Relaxed structures from a DFT study of P on Ga's site in GaP (F-43m)

They can include metastable forms, forms that only their symmetry keeps from distorting, and reference structures, such as a clean host or a free molecule. Many lattices were held, and may come from another functional. Learned potentials proposed many of the starting structures, and made any amorphous part.

A supercell with the defect (31 Ga and 33 P atoms, charge +2), relaxed in r2SCAN:
64
Lattice="0 0 10.9039 0 10.9039 0 -10.9039 0 0" pbc="T T T"
P -9.602 1.423 1.431
P -4.104 1.364 1.361
P -1.301 4.028 1.424
P -6.8 4.091 1.361
P -9.541 6.831 1.361
P -4.077 6.803 1.359
P -1.365 9.525 1.362
P -6.831 9.557 1.362
Ga -5.455 2.726 2.725
P -0.005 2.731 2.721
Ga -8.176 5.457 2.672
Ga -5.455 8.181 2.732
Ga -0.001 8.181 2.725
Ga -2.732 10.902 2.671
Ga -2.738 5.463 2.775
Ga -8.17 10.896 2.782
P -1.294 1.424 4.028
P -9.602 4.021 4.029
P -6.795 1.357 4.095
P -4.105 4.091 4.088
P -6.831 6.795 4.089
P -1.366 6.831 4.088
P -9.534 9.52 4.094
P -4.069 9.557 4.089
Ga -8.17 2.67 5.46
Ga -2.732 2.781 5.454
Ga -5.459 5.46 5.457
Ga -0.057 5.458 5.454
Ga -8.168 8.167 5.461
Ga -2.734 8.185 5.457
Ga -10.846 10.896 5.459
Ga -5.441 10.895 5.461
P -9.534 1.357 6.835
P -4.069 1.364 6.799
P -6.831 4.09 6.799
P -1.365 4.09 6.831
P -9.542 6.795 6.799
P -4.091 6.817 6.815
P -6.812 9.538 6.818
P -1.363 9.558 6.798
Ga -5.455 2.72 8.175
Ga -0.001 2.726 8.174
Ga -8.173 5.46 8.171
Ga -2.735 5.462 8.18
Ga -10.898 8.181 8.175
Ga -5.453 8.179 8.177
Ga -8.168 10.895 8.189
Ga -2.734 10.899 8.171
P -1.366 1.364 9.525
P -9.541 4.09 9.524
P -6.815 6.817 9.538
P -4.091 9.541 9.538
P -6.831 1.363 9.561
P -4.077 4.093 9.553
P -1.365 6.803 9.553
P -9.542 9.558 9.561
Ga -2.737 2.677 10.893
Ga -8.176 2.78 10.898
Ga -10.852 5.462 10.892
Ga -5.451 5.461 10.895
Ga -8.173 8.185 10.896
Ga -2.735 8.176 10.894
Ga -5.458 10.899 10.896
Ga -0.057 10.903 10.899

A supercell with the defect (31 Ga and 33 P atoms, charge +2), relaxed in HSE06:
64
Lattice="0 0 10.9039 0 10.9039 0 -10.9039 0 0" pbc="T T T"
P -9.606 1.428 1.434
P -4.105 1.364 1.361
P -1.298 4.023 1.429
P -6.799 4.091 1.361
P -9.542 6.831 1.361
P -4.076 6.802 1.361
P -1.364 9.526 1.361
P -6.833 9.559 1.363
Ga -5.454 2.726 2.726
P -0.004 2.729 2.723
Ga -8.176 5.457 2.671
Ga -5.455 8.18 2.731
Ga 0 8.181 2.726
Ga -2.731 10.902 2.67
Ga -2.735 5.461 2.778
Ga -8.171 10.898 2.783
P -1.292 1.428 4.024
P -9.606 4.018 4.024
P -6.796 1.359 4.093
P -4.105 4.091 4.088
P -6.832 6.795 4.088
P -1.365 6.831 4.088
P -9.536 9.522 4.094
P -4.069 9.558 4.088
Ga -8.171 2.67 5.458
Ga -2.731 2.781 5.454
Ga -5.459 5.459 5.457
Ga -0.055 5.457 5.454
Ga -8.169 8.168 5.461
Ga -2.733 8.185 5.457
Ga -10.847 10.898 5.459
Ga -5.442 10.895 5.461
P -9.536 1.359 6.833
P -4.069 1.364 6.798
P -6.833 4.089 6.797
P -1.364 4.091 6.83
P -9.542 6.795 6.798
P -4.091 6.817 6.815
P -6.813 9.539 6.817
P -1.363 9.559 6.797
Ga -5.454 2.721 8.176
Ga 0 2.726 8.175
Ga -8.173 5.459 8.171
Ga -2.734 5.46 8.181
Ga -10.9 8.181 8.175
Ga -5.453 8.179 8.177
Ga -8.169 10.895 8.188
Ga -2.733 10.899 8.171
P -1.365 1.364 9.525
P -9.542 4.091 9.525
P -6.815 6.817 9.539
P -4.091 9.541 9.539
P -6.832 1.364 9.561
P -4.076 4.092 9.554
P -1.365 6.802 9.554
P -9.542 9.559 9.561
Ga -2.735 2.674 10.894
Ga -8.176 2.781 10.899
Ga -10.852 5.461 10.895
Ga -5.449 5.461 10.895
Ga -8.173 8.185 10.897
Ga -2.734 8.175 10.895
Ga -5.459 10.899 10.897
Ga -0.055 10.902 10.899

A supercell with the defect (31 Ga and 33 P atoms, charge +2), relaxed in PBEsol:
64
Lattice="0 0 10.9039 0 10.9039 0 -10.9039 0 0" pbc="T T T"
P -9.598 1.42 1.428
P -4.106 1.364 1.361
P -1.306 4.031 1.421
P -6.799 4.09 1.362
P -9.542 6.832 1.361
P -4.078 6.804 1.359
P -1.364 9.524 1.362
P -6.832 9.558 1.361
Ga -2.73 -0.001 2.672
Ga -5.455 2.726 2.726
P -0.006 2.732 2.72
Ga -8.177 5.456 2.672
Ga -5.455 8.181 2.732
Ga 0 8.181 2.726
Ga -2.737 5.463 2.776
Ga -8.171 10.897 2.782
P -1.298 1.421 4.031
P -9.598 4.024 4.032
P -6.793 1.356 4.095
P -4.106 4.091 4.088
P -6.831 6.795 4.089
P -1.364 6.832 4.088
P -9.534 9.519 4.095
P -4.069 9.557 4.089
Ga -8.171 2.67 5.458
Ga -2.73 2.78 5.453
Ga -5.458 5.46 5.457
Ga -0.054 5.456 5.453
Ga -8.168 8.167 5.462
Ga -2.733 8.184 5.456
Ga -10.847 10.898 5.458
Ga -5.441 10.894 5.462
P -9.534 1.357 6.836
P -4.069 1.363 6.799
P -6.832 4.091 6.798
P -1.364 4.09 6.831
P -9.541 6.795 6.799
P -4.091 6.818 6.814
P -6.812 9.538 6.818
P -1.364 9.558 6.798
Ga -5.455 2.72 8.175
Ga 0 2.726 8.174
Ga -8.174 5.459 8.172
Ga -2.735 5.461 8.179
Ga -10.898 8.181 8.174
Ga -5.453 8.179 8.177
Ga -8.168 10.894 8.189
Ga -2.733 10.899 8.172
P -1.364 1.364 9.524
P -9.542 4.091 9.524
P -6.815 6.817 9.538
P -4.091 9.541 9.538
P -6.831 1.363 9.561
P -4.078 4.094 9.552
P -1.367 6.804 9.552
P -9.541 9.557 9.561
Ga -0.054 -0.001 10.9
Ga -2.736 2.676 10.893
Ga -8.177 2.78 10.9
Ga -10.854 5.462 10.894
Ga -5.451 5.461 10.895
Ga -8.174 8.184 10.896
Ga -2.735 8.177 10.895
Ga -5.458 10.899 10.896

A supercell with the defect (31 Ga and 33 P atoms, charge +2), relaxed in RPBE:
64
Lattice="0 0 10.9039 0 10.9039 0 -10.9039 0 0" pbc="T T T"
P -9.603 1.425 1.433
P -4.105 1.364 1.362
P -1.301 4.026 1.426
P -6.798 4.089 1.363
P -9.542 6.831 1.362
P -4.077 6.803 1.361
P -1.363 9.524 1.362
P -6.833 9.559 1.362
Ga -2.729 0 2.672
Ga -5.455 2.726 2.726
P -0.005 2.731 2.721
Ga -8.178 5.455 2.673
Ga -5.456 8.182 2.731
Ga 0 8.181 2.726
Ga -2.735 5.461 2.775
Ga -8.173 10.899 2.781
P -1.293 1.425 4.027
P -9.603 4.019 4.027
P -6.794 1.357 4.094
P -4.105 4.09 4.088
P -6.832 6.794 4.088
P -1.364 6.831 4.088
P -9.535 9.52 4.094
P -4.068 9.558 4.087
Ga -8.172 2.671 5.457
Ga -2.729 2.78 5.452
Ga -5.458 5.46 5.457
Ga -0.053 5.455 5.452
Ga -8.169 8.167 5.461
Ga -2.734 8.185 5.456
Ga -10.849 10.899 5.457
Ga -5.441 10.895 5.461
P -9.535 1.358 6.835
P -4.068 1.365 6.798
P -6.833 4.09 6.797
P -1.363 4.089 6.832
P -9.543 6.794 6.798
P -4.091 6.817 6.815
P -6.812 9.538 6.818
P -1.363 9.559 6.797
Ga -5.456 2.721 8.175
Ga 0 2.726 8.175
Ga -8.174 5.46 8.171
Ga -2.735 5.461 8.18
Ga -10.899 8.182 8.174
Ga -5.453 8.179 8.177
Ga -8.169 10.895 8.188
Ga -2.734 10.9 8.171
P -1.364 1.364 9.525
P -9.542 4.09 9.525
P -6.815 6.817 9.539
P -4.091 9.541 9.539
P -6.832 1.364 9.561
P -4.077 4.092 9.553
P -1.365 6.803 9.553
P -9.542 9.558 9.561
Ga -0.053 0 10.901
Ga -2.735 2.677 10.894
Ga -8.178 2.779 10.901
Ga -10.855 5.461 10.895
Ga -5.45 5.461 10.895
Ga -8.174 8.184 10.896
Ga -2.735 8.176 10.895
Ga -5.458 10.899 10.896
